Relaxed structures from a DFT study of a Ga vacancy near the interface of pseudomorphic Al0.5Ga0.5N on GaN(0001)

They can include metastable forms and reference structures, such as a clean host or a free molecule. Learned potentials proposed many of the starting structures, and made any amorphous part.

A periodic cell (Al80Ga240N320), relaxed in HSE06:
640
Lattice="12.7344 11.0283 0 -12.7344 11.0283 0 0 0 25.6158" pbc="T T T"
N 0.001 1.84 0.725
N -4.778 4.594 0.681
N -1.591 4.597 0.726
N 1.589 4.594 0.681
N 4.776 4.597 0.726
N -6.37 7.351 0.681
N -3.182 7.354 0.726
N -0.003 7.351 0.681
N 3.185 7.354 0.726
N 6.364 7.351 0.681
N -11.141 10.111 0.725
N -7.962 10.108 0.681
N -4.774 10.111 0.726
N -1.595 10.108 0.681
N 1.593 10.111 0.725
N 4.773 10.108 0.681
N 7.96 10.111 0.726
N 11.14 10.109 0.681
N -9.554 12.866 0.681
N -6.366 12.868 0.726
N -3.186 12.866 0.681
N 0.001 12.868 0.725
N 3.181 12.866 0.681
N 6.368 12.868 0.726
N 9.548 12.866 0.681
N -4.778 15.623 0.681
N -1.591 15.625 0.726
N 1.589 15.623 0.681
N 4.776 15.625 0.726
N -3.182 18.382 0.726
N -0.003 18.38 0.681
N 3.185 18.382 0.726
Ga -3.189 3.674 1.334
Ga 0.004 3.679 1.347
Ga 3.178 3.674 1.334
Ga -4.781 6.431 1.334
Ga -1.588 6.436 1.347
Ga 1.586 6.431 1.334
Ga 4.779 6.436 1.347
Ga -9.547 9.193 1.347
Ga -6.373 9.188 1.334
Ga -3.179 9.194 1.347
Ga -0.006 9.188 1.334
Ga 3.188 9.193 1.347
Ga 6.361 9.188 1.334
Ga 9.555 9.194 1.347
Ga -7.965 11.945 1.334
Ga -1.598 11.945 1.334
Ga 4.77 11.945 1.334
Ga 11.137 11.945 1.334
Ga -11.138 11.951 1.347
Ga -4.771 11.95 1.347
Ga 1.596 11.951 1.347
Ga 7.963 11.95 1.347
Ga -6.363 14.708 1.347
Ga -3.189 14.702 1.334
Ga 0.004 14.708 1.347
Ga 3.178 14.702 1.334
Ga 6.371 14.708 1.347
Ga -4.781 17.459 1.334
Ga -1.588 17.465 1.347
Ga 1.586 17.459 1.334
Ga 4.78 17.465 1.347
Ga -0.006 20.216 1.334
N -3.186 3.675 3.295
N 0.001 3.678 3.303
N 3.181 3.675 3.295
N -4.778 6.433 3.295
N -1.591 6.435 3.303
N 1.589 6.432 3.295
N 4.776 6.435 3.303
N -9.55 9.192 3.303
N -6.37 9.189 3.295
N -3.183 9.192 3.303
N -0.003 9.19 3.295
N 3.185 9.192 3.303
N 6.364 9.19 3.295
N 9.552 9.192 3.303
N -11.142 11.949 3.303
N -7.962 11.947 3.295
N -4.774 11.949 3.303
N -1.595 11.947 3.295
N 1.593 11.949 3.303
N 4.773 11.947 3.295
N 7.96 11.949 3.303
N 11.14 11.947 3.295
N -6.366 14.706 3.303
N -3.186 14.704 3.295
N 0.001 14.706 3.303
N 3.181 14.704 3.295
N 6.368 14.706 3.303
N -4.778 17.461 3.295
N -1.591 17.463 3.303
N 1.589 17.461 3.295
N 4.776 17.463 3.303
N -0.003 20.218 3.295
Ga -0.002 1.838 3.931
Ga -4.775 4.596 3.934
Ga -1.594 4.595 3.931
Ga 1.592 4.596 3.934
Ga 4.773 4.595 3.931
Ga -6.367 7.353 3.934
Ga -3.185 7.352 3.931
Ga 0 7.353 3.934
Ga 3.182 7.352 3.931
Ga 6.367 7.353 3.934
Ga -11.144 10.109 3.931
Ga -7.959 10.11 3.934
Ga -4.777 10.109 3.931
Ga -1.592 10.11 3.934
Ga 1.59 10.109 3.931
Ga 4.775 10.11 3.934
Ga 7.957 10.109 3.931
Ga 11.143 10.11 3.934
Ga -9.551 12.867 3.934
Ga -6.369 12.866 3.931
Ga -3.184 12.867 3.934
Ga -0.002 12.866 3.931
Ga 3.184 12.867 3.934
Ga 6.365 12.866 3.931
Ga 9.551 12.867 3.934
Ga -4.775 15.624 3.934
Ga -1.594 15.623 3.931
Ga 1.592 15.624 3.934
Ga 4.773 15.623 3.931
Ga -3.185 18.38 3.931
Ga 0 18.381 3.934
Ga 3.182 18.38 3.931
N -0.001 1.838 5.891
N -4.776 4.596 5.892
N -1.593 4.595 5.891
N 1.591 4.595 5.892
N 4.774 4.595 5.891
N -6.368 7.353 5.892
N -3.185 7.352 5.891
N -0.001 7.352 5.892
N 3.182 7.352 5.891
N 6.366 7.353 5.892
N -11.144 10.109 5.891
N -7.96 10.11 5.892
N -4.777 10.109 5.891
N -1.593 10.11 5.892
N 1.59 10.109 5.891
N 4.775 10.11 5.892
N 7.957 10.109 5.891
N 11.142 10.11 5.892
N -9.552 12.867 5.892
N -6.369 12.866 5.891
N -3.184 12.867 5.892
N -0.001 12.866 5.891
N 3.183 12.867 5.892
N 6.366 12.866 5.891
N 9.55 12.867 5.892
N -4.776 15.624 5.892
N -1.593 15.623 5.891
N 1.591 15.624 5.892
N 4.774 15.623 5.891
N -3.185 18.38 5.891
N -0.001 18.381 5.892
N 3.182 18.38 5.891
Ga -3.184 3.676 6.525
Ga -0.002 3.676 6.525
Ga 3.183 3.676 6.525
Ga -4.776 6.434 6.525
Ga -1.593 6.433 6.524
Ga 1.591 6.434 6.525
Ga 4.774 6.433 6.525
Ga -9.552 9.19 6.525
Ga -6.368 9.191 6.525
Ga -3.185 9.19 6.525
Ga -0.001 9.191 6.525
Ga 3.182 9.19 6.525
Ga 6.366 9.191 6.525
Ga 9.549 9.19 6.525
Ga -11.144 11.947 6.525
Ga -7.96 11.948 6.525
Ga -4.777 11.947 6.525
Ga -1.593 11.948 6.525
Ga 1.59 11.947 6.525
Ga 4.775 11.948 6.525
Ga 7.958 11.947 6.525
Ga 11.142 11.948 6.525
Ga -6.369 14.704 6.525
Ga -3.184 14.705 6.525
Ga -0.002 14.704 6.525
Ga 3.183 14.705 6.525
Ga 6.366 14.704 6.525
Ga -4.776 17.462 6.525
Ga -1.593 17.461 6.524
Ga 1.591 17.462 6.525
Ga 4.774 17.461 6.525
Ga -0.001 20.219 6.525
N -3.185 3.676 8.483
N -0.002 3.676 8.485
N 3.182 3.676 8.483
N -4.777 6.433 8.483
N -1.594 6.433 8.485
N 1.591 6.433 8.483
N 4.774 6.433 8.485
N -9.552 9.19 8.485
N -6.368 9.19 8.483
N -3.185 9.19 8.485
N -0.001 9.19 8.483
N 3.182 9.19 8.485
N 6.366 9.19 8.483
N 9.549 9.19 8.485
N -11.144 11.947 8.485
N -7.96 11.947 8.483
N -4.777 11.947 8.485
N -1.593 11.947 8.483
N 1.59 11.947 8.485
N 4.774 11.947 8.483
N 7.957 11.947 8.485
N 11.141 11.947 8.483
N -6.369 14.704 8.485
N -3.185 14.704 8.483
N -0.002 14.704 8.485
N 3.182 14.704 8.483
N 6.366 14.704 8.485
N -4.777 17.462 8.483
N -1.594 17.461 8.485
N 1.591 17.462 8.483
N 4.774 17.461 8.485
N -0.001 20.219 8.483
Ga -0.003 1.837 9.118
Ga -4.776 4.596 9.116
Ga -1.594 4.595 9.118
Ga 1.591 4.596 9.116
Ga 4.773 4.595 9.118
Ga -6.368 7.353 9.116
Ga -3.186 7.352 9.118
Ga 0 7.353 9.116
Ga 3.181 7.352 9.118
Ga 6.367 7.353 9.116
Ga -11.145 10.109 9.118
Ga -7.959 10.11 9.116
Ga -4.778 10.109 9.118
Ga -1.592 10.11 9.116
Ga 1.589 10.109 9.118
Ga 4.775 10.11 9.116
Ga 7.956 10.109 9.118
Ga 11.142 10.11 9.116
Ga -9.551 12.867 9.116
Ga -6.37 12.866 9.118
Ga -3.184 12.867 9.116
Ga -0.003 12.866 9.118
Ga 3.183 12.867 9.116
Ga 6.365 12.866 9.118
Ga 9.55 12.867 9.116
Ga -4.776 15.624 9.116
Ga -1.594 15.623 9.118
Ga 1.591 15.624 9.116
Ga 4.773 15.623 9.118
Ga -3.186 18.38 9.118
Ga 0 18.381 9.116
Ga 3.181 18.38 9.118
N -0.004 1.837 11.079
N -4.775 4.596 11.073
N -1.596 4.594 11.079
N 1.592 4.596 11.073
N 4.771 4.594 11.079
N -6.367 7.353 11.073
N -3.188 7.351 11.079
N 0.001 7.353 11.073
N 3.18 7.351 11.079
N 6.368 7.353 11.073
N -11.147 10.108 11.079
N -7.958 10.11 11.073
N -4.779 10.108 11.079
N -1.591 10.111 11.073
N 1.588 10.108 11.079
N 4.776 10.11 11.073
N 7.955 10.108 11.079
N 11.143 10.111 11.073
N -9.55 12.867 11.073
N -6.371 12.865 11.079
N -3.183 12.867 11.073
N -0.004 12.865 11.079
N 3.184 12.867 11.073
N 6.363 12.865 11.079
N 9.551 12.867 11.073
N -4.775 15.625 11.073
N -1.596 15.622 11.079
N 1.592 15.624 11.073
N 4.771 15.622 11.079
N -3.188 18.379 11.079
N 0.001 18.382 11.073
N 3.18 18.379 11.079
Ga -3.187 3.675 11.716
Ga 0 3.677 11.705
Ga 3.18 3.675 11.716
Ga -4.779 6.432 11.716
Ga -1.591 6.434 11.705
Ga 1.588 6.432 11.716
Ga 4.776 6.434 11.705
Ga -9.55 9.191 11.705
Ga -6.371 9.189 11.716
Ga -3.183 9.191 11.705
Ga -0.004 9.189 11.716
Ga 3.184 9.191 11.705
Ga 6.363 9.189 11.716
Ga 9.551 9.191 11.705
Ga -11.142 11.948 11.705
Ga -7.963 11.946 11.716
Ga -4.775 11.948 11.705
Ga -1.596 11.946 11.716
Ga 1.592 11.948 11.705
Ga 4.772 11.946 11.716
Ga 7.959 11.948 11.705
Ga 11.139 11.946 11.716
Ga -6.367 14.705 11.705
Ga -3.187 14.703 11.716
Ga 0 14.705 11.705
Ga 3.18 14.703 11.716
Ga 6.367 14.705 11.705
Ga -4.779 17.46 11.716
Ga -1.591 17.462 11.705
Ga 1.588 17.46 11.716
Ga 4.776 17.462 11.705
Ga -0.004 20.217 11.716
N -3.215 3.659 13.684
N 0.029 3.694 13.66
N 3.152 3.659 13.684
N -4.807 6.416 13.684
N 1.56 6.416 13.684
N -1.562 6.451 13.66
N 4.805 6.451 13.66
N -9.521 9.208 13.66
N -6.399 9.173 13.684
N -3.154 9.208 13.66
N -0.031 9.173 13.684
N 3.213 9.208 13.66
N 6.336 9.173 13.684
N 9.58 9.208 13.66
N -7.99 11.93 13.684
N -1.623 11.93 13.684
N 4.744 11.93 13.684
N 11.111 11.93 13.684
N -11.113 11.965 13.66
N -4.746 11.965 13.66
N 1.621 11.965 13.66
N 7.988 11.965 13.66
N -6.338 14.722 13.66
N -3.215 14.687 13.684
N 0.029 14.722 13.66
N 3.152 14.687 13.684
N 6.397 14.722 13.66
N -4.807 17.444 13.684
N 1.56 17.444 13.684
N -1.562 17.479 13.66
N 4.805 17.479 13.66
N -0.031 20.201 13.684
Ga 0.001 1.84 14.278
Al -4.778 4.595 14.265
Ga -1.591 4.597 14.278
Al 1.589 4.595 14.265
Ga 4.777 4.597 14.278
Al -6.37 7.352 14.265
Ga -3.182 7.354 14.278
Al -0.002 7.352 14.265
Ga 3.185 7.354 14.278
Al 6.365 7.352 14.265
Ga -11.141 10.111 14.278
Al -7.961 10.109 14.265
Ga -4.774 10.111 14.278
Al -1.594 10.109 14.265
Ga 1.593 10.111 14.278
Al 4.773 10.109 14.265
Ga 7.96 10.111 14.278
Al 11.14 10.109 14.265
Al -9.553 12.866 14.265
Ga -6.366 12.868 14.278
Al -3.186 12.866 14.265
Ga 0.001 12.868 14.278
Al 3.181 12.866 14.265
Ga 6.368 12.868 14.278
Al 9.548 12.866 14.265
Al -4.778 15.623 14.265
Ga -1.59 15.625 14.278
Al 1.59 15.623 14.265
Ga 4.777 15.625 14.278
Ga -3.182 18.382 14.278
Al -0.002 18.38 14.265
Ga 3.185 18.382 14.278
N 0.028 1.855 16.237
N -4.809 4.577 16.162
N -1.564 4.612 16.237
N 1.558 4.577 16.162
N 4.803 4.612 16.237
N -6.401 7.334 16.162
N -0.033 7.334 16.162
N 6.334 7.334 16.162
N -3.156 7.369 16.237
N 3.211 7.369 16.237
N -11.115 10.126 16.237
N -7.992 10.091 16.162
N -4.748 10.126 16.237
N -1.625 10.091 16.162
N 1.619 10.126 16.237
N 4.742 10.091 16.162
N 7.987 10.126 16.237
N 11.109 10.091 16.162
N -9.584 12.848 16.162
N -3.217 12.848 16.162
N 3.15 12.848 16.162
N 9.517 12.848 16.162
N -6.34 12.883 16.237
N 0.028 12.883 16.237
N 6.395 12.883 16.237
N -4.809 15.605 16.162
N -1.564 15.64 16.237
N 1.559 15.605 16.162
N 4.803 15.64 16.237
N -3.156 18.397 16.237
N -0.033 18.362 16.162
N 3.211 18.397 16.237
Ga -3.194 3.671 16.805
Al 0.004 3.679 16.801
Ga 3.174 3.671 16.805
Ga -4.786 6.428 16.805
Al -1.588 6.437 16.801
Ga 1.582 6.428 16.805
Al 4.78 6.437 16.801
Al -9.547 9.194 16.801
Ga -6.377 9.185 16.805
Al -3.179 9.194 16.801
Ga -0.01 9.185 16.805
Al 3.188 9.194 16.801
Ga 6.357 9.185 16.805
Al 9.555 9.194 16.801
Ga -7.969 11.942 16.805
Ga -1.602 11.942 16.805
Ga 4.765 11.942 16.805
Ga 11.132 11.942 16.805
Al -11.138 11.951 16.801
Al -4.771 11.951 16.801
Al 1.596 11.951 16.801
Al 7.963 11.951 16.801
Al -6.363 14.708 16.801
Ga -3.194 14.699 16.805
Al 0.004 14.708 16.801
Ga 3.174 14.699 16.805
Al 6.371 14.708 16.801
Ga -4.786 17.456 16.805
Al -1.588 17.465 16.801
Ga 1.582 17.456 16.805
Al 4.78 17.465 16.801
Ga -0.01 20.213 16.805
N 0.033 3.696 18.695
N -1.559 6.453 18.695
N 4.809 6.453 18.695
N -9.518 9.21 18.695
N -3.15 9.21 18.695
N 3.217 9.21 18.695
N 9.584 9.21 18.695
N -11.109 11.967 18.695
N -4.742 11.967 18.695
N 1.625 11.967 18.695
N 7.992 11.967 18.695
N -6.334 14.724 18.695
N 0.033 14.724 18.695
N 6.4 14.724 18.695
N -1.559 17.482 18.695
N 4.809 17.481 18.695
N -3.216 3.658 18.765
N 3.151 3.658 18.765
N -4.808 6.415 18.765
N 1.559 6.415 18.764
N -6.4 9.172 18.765
N -0.032 9.172 18.765
N 6.335 9.172 18.765
N -7.991 11.929 18.765
N -1.624 11.929 18.765
N 4.743 11.929 18.765
N 11.11 11.929 18.765
N -3.216 14.687 18.765
N 3.151 14.686 18.765
N -4.808 17.444 18.765
N 1.559 17.444 18.764
N -0.032 20.201 18.765
Ga 0.007 1.843 19.334
Al -4.782 4.592 19.333
Ga -1.584 4.6 19.334
Al 1.585 4.592 19.333
Ga 4.783 4.6 19.334
Al -6.374 7.349 19.333
Al -0.006 7.349 19.333
Al 6.361 7.349 19.333
Ga -3.176 7.357 19.334
Ga 3.191 7.357 19.334
Ga -11.135 10.114 19.334
Al -7.965 10.106 19.333
Ga -4.768 10.114 19.334
Al -1.598 10.106 19.333
Ga 1.599 10.114 19.334
Al 4.769 10.106 19.333
Ga 7.966 10.114 19.334
Al 11.136 10.106 19.333
Al -9.557 12.863 19.333
Ga -6.36 12.872 19.334
Al -3.19 12.863 19.333
Ga 0.007 12.871 19.334
Al 3.177 12.863 19.333
Ga 6.375 12.872 19.334
Al 9.544 12.863 19.333
Al -4.782 15.621 19.333
Ga -1.584 15.629 19.334
Al 1.585 15.62 19.333
Ga 4.783 15.629 19.334
Ga -3.176 18.386 19.334
Al -0.006 18.378 19.333
Ga 3.191 18.386 19.334
N -4.811 4.575 21.226
N 1.556 4.575 21.226
N -6.403 7.332 21.226
N -0.036 7.332 21.226
N 6.331 7.332 21.226
N -7.995 10.089 21.226
N -1.627 10.09 21.226
N 4.74 10.089 21.226
N 11.107 10.089 21.226
N -9.586 12.847 21.226
N -3.219 12.847 21.226
N 3.148 12.847 21.226
N 9.515 12.847 21.226
N -4.811 15.604 21.226
N 1.556 15.604 21.226
N -0.036 18.361 21.226
N 0.03 1.856 21.295
N -1.562 4.613 21.295
N 4.805 4.613 21.295
N -3.154 7.37 21.295
N 3.213 7.37 21.295
N -11.113 10.127 21.295
N -4.746 10.127 21.295
N 1.621 10.127 21.295
N 7.989 10.127 21.295
N -6.338 12.884 21.295
N 0.03 12.884 21.295
N 6.397 12.884 21.295
N -1.562 15.641 21.295
N 4.805 15.641 21.295
N -3.154 18.398 21.295
N 3.213 18.398 21.295
Ga -3.194 3.671 21.863
Al 0.004 3.679 21.865
Ga 3.173 3.671 21.863
Ga -4.786 6.428 21.864
Al -1.587 6.437 21.865
Ga 1.581 6.428 21.863
Al 4.78 6.437 21.865
Al -9.546 9.194 21.865
Ga -6.378 9.185 21.863
Al -3.179 9.194 21.865
Ga -0.011 9.185 21.863
Al 3.188 9.194 21.865
Ga 6.356 9.185 21.863
Al 9.555 9.194 21.865
Ga -7.97 11.942 21.863
Ga -1.603 11.942 21.863
Ga 4.765 11.942 21.863
Ga 11.132 11.942 21.863
Al -11.138 11.951 21.865
Al -4.771 11.951 21.865
Al 1.596 11.951 21.865
Al 7.963 11.951 21.865
Al -6.363 14.708 21.865
Ga -3.194 14.699 21.863
Al 0.005 14.708 21.865
Ga 3.173 14.699 21.863
Al 6.372 14.708 21.865
Ga -4.786 17.456 21.864
Al -1.587 17.465 21.865
Ga 1.581 17.456 21.863
Al 4.78 17.465 21.865
Ga -0.011 20.213 21.863
N -3.218 3.657 23.822
N 0.034 3.697 23.76
N 3.149 3.657 23.822
N -4.81 6.414 23.822
N 1.557 6.414 23.822
N -1.557 6.454 23.76
N 4.81 6.454 23.76
N -9.516 9.211 23.76
N -6.402 9.171 23.822
N -3.149 9.211 23.76
N -0.034 9.171 23.822
N 3.218 9.211 23.76
N 6.333 9.171 23.822
N 9.585 9.211 23.76
N -7.993 11.928 23.822
N -1.626 11.928 23.822
N 4.741 11.928 23.822
N 11.108 11.928 23.822
N -11.108 11.968 23.76
N -4.741 11.968 23.76
N 1.626 11.968 23.76
N 7.993 11.968 23.76
N -6.333 14.725 23.76
N -3.218 14.685 23.822
N 0.035 14.725 23.76
N 3.149 14.685 23.822
N 6.402 14.725 23.76
N -4.81 17.442 23.822
N 1.557 17.442 23.822
N -1.557 17.482 23.76
N 4.81 17.482 23.76
N -0.034 20.199 23.822
Ga 0.005 1.842 24.389
Al -4.78 4.593 24.398
Ga -1.587 4.599 24.389
Al 1.588 4.593 24.398
Ga 4.78 4.599 24.389
Al -6.371 7.351 24.398
Ga -3.179 7.356 24.389
Al -0.004 7.351 24.398
Ga 3.188 7.356 24.389
Al 6.363 7.351 24.398
Ga -11.138 10.113 24.389
Al -7.963 10.108 24.398
Ga -4.771 10.113 24.389
Al -1.596 10.108 24.398
Ga 1.597 10.113 24.389
Al 4.771 10.108 24.398
Ga 7.964 10.113 24.389
Al 11.138 10.108 24.398
Al -9.555 12.865 24.398
Ga -6.362 12.87 24.389
Al -3.188 12.865 24.397
Ga 0.005 12.87 24.389
Al 3.179 12.865 24.398
Ga 6.372 12.87 24.389
Al 9.547 12.865 24.397
Al -4.78 15.622 24.398
Ga -1.587 15.627 24.389
Al 1.588 15.622 24.398
Ga 4.78 15.627 24.389
Ga -3.179 18.384 24.389
Al -0.004 18.379 24.398
Ga 3.188 18.384 24.389
